Relaxed structures from a DFT study of these cases:
- the reaction SiMe2(NMe2)2 → C6H17N2Si* + H* (by C-H scission, with the H going to the surface's N; SiMe2(NMe2)2 = bis(dimethylamino)dimethylsilane) on bare TiN(100)
- the reaction SiMe2(NMe2)2 → C6H17N2Si* + H* (by C-H scission, on the surface's metal atoms; SiMe2(NMe2)2 = bis(dimethylamino)dimethylsilane) on bare TiN(100)
- bis(dimethylamino)dimethylsilane adsorbed on bare TiN(100)
- the reaction SiMe2(NMe2)2 → SiMe2(NMe2)* + NMe2* (SiMe2(NMe2)2 = bis(dimethylamino)dimethylsilane) on bare TiN(100)

They can include metastable forms and reference structures, such as a clean host or a free molecule. Learned potentials proposed many of the starting structures, and made any amorphous part.

A slab (C6H18N54SiTi52), relaxed in r2SCAN+rVV10 with the first 52 atoms held:
131
Lattice="10.77 0 0 0 10.77 0 0 0 27.5" pbc="T T F"
N 0 0 6
Ti 2.071 0.414 6
N 4.142 0.828 6
Ti 6.214 1.243 6
N 8.285 1.657 6
Ti 10.356 2.071 6
N 1.657 2.485 6
Ti 3.728 2.9 6
N 5.799 3.314 6
Ti 7.87 3.728 6
N 9.942 4.142 6
Ti 1.243 4.557 6
N 3.314 4.971 6
Ti 5.385 5.385 6
N 7.456 5.799 6
Ti 9.527 6.214 6
N 0.828 6.628 6
Ti 2.9 7.042 6
N 4.971 7.456 6
Ti 7.042 7.87 6
N 9.113 8.285 6
Ti 0.414 8.699 6
N 2.485 9.113 6
Ti 4.557 9.527 6
N 6.628 9.942 6
Ti 8.699 10.356 6
Ti 0 0 8.112
N 2.071 0.414 8.112
Ti 4.142 0.828 8.112
N 6.214 1.243 8.112
Ti 8.285 1.657 8.112
N 10.356 2.071 8.112
Ti 1.657 2.485 8.112
N 3.728 2.9 8.112
Ti 5.799 3.314 8.112
N 7.87 3.728 8.112
Ti 9.942 4.142 8.112
N 1.243 4.557 8.112
Ti 3.314 4.971 8.112
N 5.385 5.385 8.112
Ti 7.456 5.799 8.112
N 9.527 6.214 8.112
Ti 0.828 6.628 8.112
N 2.9 7.042 8.112
Ti 4.971 7.456 8.112
N 7.042 7.87 8.112
Ti 9.113 8.285 8.112
N 0.414 8.699 8.112
Ti 2.485 9.113 8.112
N 4.557 9.527 8.112
Ti 6.628 9.942 8.112
N 8.699 10.356 8.112
N 0.001 0.002 10.234
Ti 2.068 0.421 10.218
N 4.14 0.83 10.239
Ti 6.209 1.26 10.224
N 8.283 1.659 10.238
Ti 10.355 2.07 10.219
N 1.661 2.488 10.231
Ti 3.749 2.924 10.244
Ti 7.836 3.724 10.23
N 9.941 4.142 10.234
Ti 1.269 4.56 10.23
Ti 5.376 5.36 10.247
N 7.455 5.797 10.233
Ti 9.528 6.216 10.224
N 0.832 6.629 10.235
Ti 2.913 7.021 10.243
N 4.974 7.449 10.241
Ti 7.037 7.865 10.227
N 9.114 8.288 10.235
Ti 0.418 8.703 10.216
N 2.488 9.111 10.238
Ti 4.558 9.519 10.231
N 6.628 9.945 10.236
Ti 8.701 10.359 10.217
N 5.797 3.31 10.266
N 3.317 4.971 10.26
Ti 0 0 12.231
Ti 4.126 0.798 12.228
Ti 8.309 1.66 12.233
Ti 1.646 2.461 12.227
Ti 9.959 4.135 12.219
Ti 7.563 5.826 12.214
Ti 0.803 6.646 12.23
Ti 4.966 7.552 12.238
Ti 9.117 8.306 12.229
Ti 2.47 9.12 12.23
Ti 6.639 9.961 12.228
N 3.718 2.886 12.349
Ti 3.196 4.955 12.346
N 2.066 0.412 12.393
N 6.219 1.231 12.403
N 10.352 2.068 12.392
Ti 5.808 3.19 12.412
N 7.881 3.737 12.364
N 1.218 4.552 12.371
N 5.387 5.445 12.411
N 9.537 6.222 12.405
N 2.893 7.051 12.389
N 7.05 7.877 12.386
N 0.414 8.707 12.39
N 4.553 9.535 12.41
N 8.705 10.359 12.387
H 5.51 5.077 13.374
H 1.402 3.392 14.62
C 5.699 3.508 14.696
H 4.683 7.111 14.742
H 3.007 2.616 14.768
N 3.031 4.734 14.783
H 1.164 5.713 14.79
H 5.351 2.49 14.909
C 2.386 3.446 15.106
H 6.731 3.571 15.065
H 6.321 6.532 15.075
H 2.553 6.78 15.075
C 2.141 5.795 15.286
C 5.288 6.51 15.432
Si 4.673 4.732 15.584
H 2.218 3.343 16.186
H 1.959 5.698 16.364
H 5.279 7.034 16.39
H 5.172 2.421 17.123
N 4.5 4.398 17.274
C 4.703 3.085 17.848
H 3.809 6.313 17.808
H 3.758 2.627 18.176
C 3.945 5.322 18.24
H 2.966 4.987 18.615
H 5.358 3.144 18.727
H 4.607 5.423 19.111

A slab (C6H18N54SiTi52), relaxed in r2SCAN+rVV10 with the first 52 atoms held:
131
Lattice="10.77 0 0 0 10.77 0 0 0 27.5" pbc="T T F"
N 0 0 6
Ti 2.071 0.414 6
N 4.142 0.828 6
Ti 6.214 1.243 6
N 8.285 1.657 6
Ti 10.356 2.071 6
N 1.657 2.485 6
Ti 3.728 2.9 6
N 5.799 3.314 6
Ti 7.87 3.728 6
N 9.942 4.142 6
Ti 1.243 4.557 6
N 3.314 4.971 6
Ti 5.385 5.385 6
N 7.456 5.799 6
Ti 9.527 6.214 6
N 0.828 6.628 6
Ti 2.9 7.042 6
N 4.971 7.456 6
Ti 7.042 7.87 6
N 9.113 8.285 6
Ti 0.414 8.699 6
N 2.485 9.113 6
Ti 4.557 9.527 6
N 6.628 9.942 6
Ti 8.699 10.356 6
Ti 0 0 8.112
N 2.071 0.414 8.112
Ti 4.142 0.828 8.112
N 6.214 1.243 8.112
Ti 8.285 1.657 8.112
N 10.356 2.071 8.112
Ti 1.657 2.485 8.112
N 3.728 2.9 8.112
Ti 5.799 3.314 8.112
N 7.87 3.728 8.112
Ti 9.942 4.142 8.112
N 1.243 4.557 8.112
Ti 3.314 4.971 8.112
N 5.385 5.385 8.112
Ti 7.456 5.799 8.112
N 9.527 6.214 8.112
Ti 0.828 6.628 8.112
N 2.9 7.042 8.112
Ti 4.971 7.456 8.112
N 7.042 7.87 8.112
Ti 9.113 8.285 8.112
N 0.414 8.699 8.112
Ti 2.485 9.113 8.112
N 4.557 9.527 8.112
Ti 6.628 9.942 8.112
N 8.699 10.356 8.112
Ti 2.058 0.439 10.23
N 4.137 0.83 10.242
Ti 6.211 1.246 10.227
N 8.293 1.66 10.248
Ti 10.378 2.101 10.24
N 1.652 2.488 10.243
Ti 3.688 2.894 10.227
N 5.798 3.313 10.241
Ti 7.907 3.737 10.226
N 3.306 4.966 10.238
Ti 5.385 5.38 10.226
N 7.463 5.799 10.226
Ti 9.554 6.202 10.232
N 0.832 6.622 10.246
Ti 2.878 7.03 10.219
N 4.971 7.455 10.232
Ti 7.066 7.876 10.227
Ti 0.4 8.684 10.249
N 2.48 9.117 10.235
Ti 4.557 9.529 10.226
N 6.632 9.944 10.241
Ti 8.706 10.349 10.242
N 10.767 0.002 10.251
N 9.943 4.144 10.262
Ti 1.216 4.537 10.252
N 9.119 8.279 10.266
Ti 4.14 0.832 12.24
Ti 8.286 1.671 12.239
Ti 5.796 3.312 12.224
Ti 3.325 4.962 12.233
Ti 7.432 5.79 12.214
Ti 4.969 7.457 12.213
Ti 2.492 9.119 12.223
Ti 6.632 9.949 12.233
Ti 10.762 10.761 12.244
N 9.523 6.215 12.294
Ti 0.868 6.646 12.33
N 2.921 7.047 12.343
Ti 9.113 8.239 12.348
N 2.071 0.402 12.367
N 6.212 1.245 12.392
N 10.342 2.072 12.38
N 3.742 2.9 12.361
N 7.856 3.727 12.364
N 1.248 4.559 12.352
N 5.384 5.386 12.394
N 7.032 7.871 12.35
N 0.418 8.705 12.386
N 4.559 9.527 12.394
N 8.694 10.358 12.404
Ti 1.651 2.47 12.452
Ti 9.936 4.185 12.497
H 1.7 2.475 14.226
H 7.528 6.043 14.623
C 9.805 4.567 14.693
H 3.021 5.833 14.665
N 1.087 6.669 14.675
H 1.713 4.626 14.809
N 9.037 7.545 14.822
H 6.927 7.702 14.826
H 2.67 8.046 14.77
H 1.061 8.787 14.753
H 8.803 4.268 15.022
C 2.04 5.619 15.113
C 7.7 6.998 15.134
C 1.641 7.953 15.14
H 10.502 3.851 15.15
H 8.357 9.497 15.216
Si 10.221 6.239 15.302
H 10.094 9.301 15.394
C 9.137 8.816 15.568
H 2.182 5.641 16.201
H 7.584 6.797 16.208
H 1.682 8.012 16.234
H 9.006 8.677 16.649
C 10.332 6.347 17.179
H 0.193 5.536 17.549
H 9.346 6.197 17.627
H 10.728 7.287 17.568
